Relaxed crystal structures

Ba3PdBi2 (Pnma), relaxed in r2SCAN+rVV10:
{"group": "Pnma", "cell": {"a": 13.726, "b": 4.988, "c": 13.078}, "sites": [["Ba", "4c", 0.0543, 0.25, 0.1221], ["Ba", "4c", 0.2281, 0.25, 0.7978], ["Ba", "4c", 0.3854, 0.25, 0.0499], ["Pd", "4c", 0.1208, 0.25, 0.364], ["Bi", "4c", 0.2978, 0.25, 0.4905], ["Bi", "4c", 0.4833, 0.25, 0.8062]]}

Hg2In2Te (R-3m), relaxed in r2SCAN+rVV10:
{"group": "R-3m", "cell": {"a": 4.344, "c": 25.758}, "sites": [["Hg", "6c", 0, 0, 0.1976], ["In", "6c", 0, 0, 0.4048], ["Te", "3a", 0, 0, 0]]}

Mg2In2Te5 (P-3m1), relaxed in r2SCAN+rVV10:
{"group": "P-3m1", "cell": {"a": 4.343, "c": 17.788}, "sites": [["Mg", "2d", "1/3", "2/3", 0.0967], ["In", "2d", "1/3", "2/3", 0.6706], ["Te", "1a", 0, 0, 0], ["Te", "2d", "1/3", "2/3", 0.4049], ["Te", "2d", "1/3", "2/3", 0.8228]]}
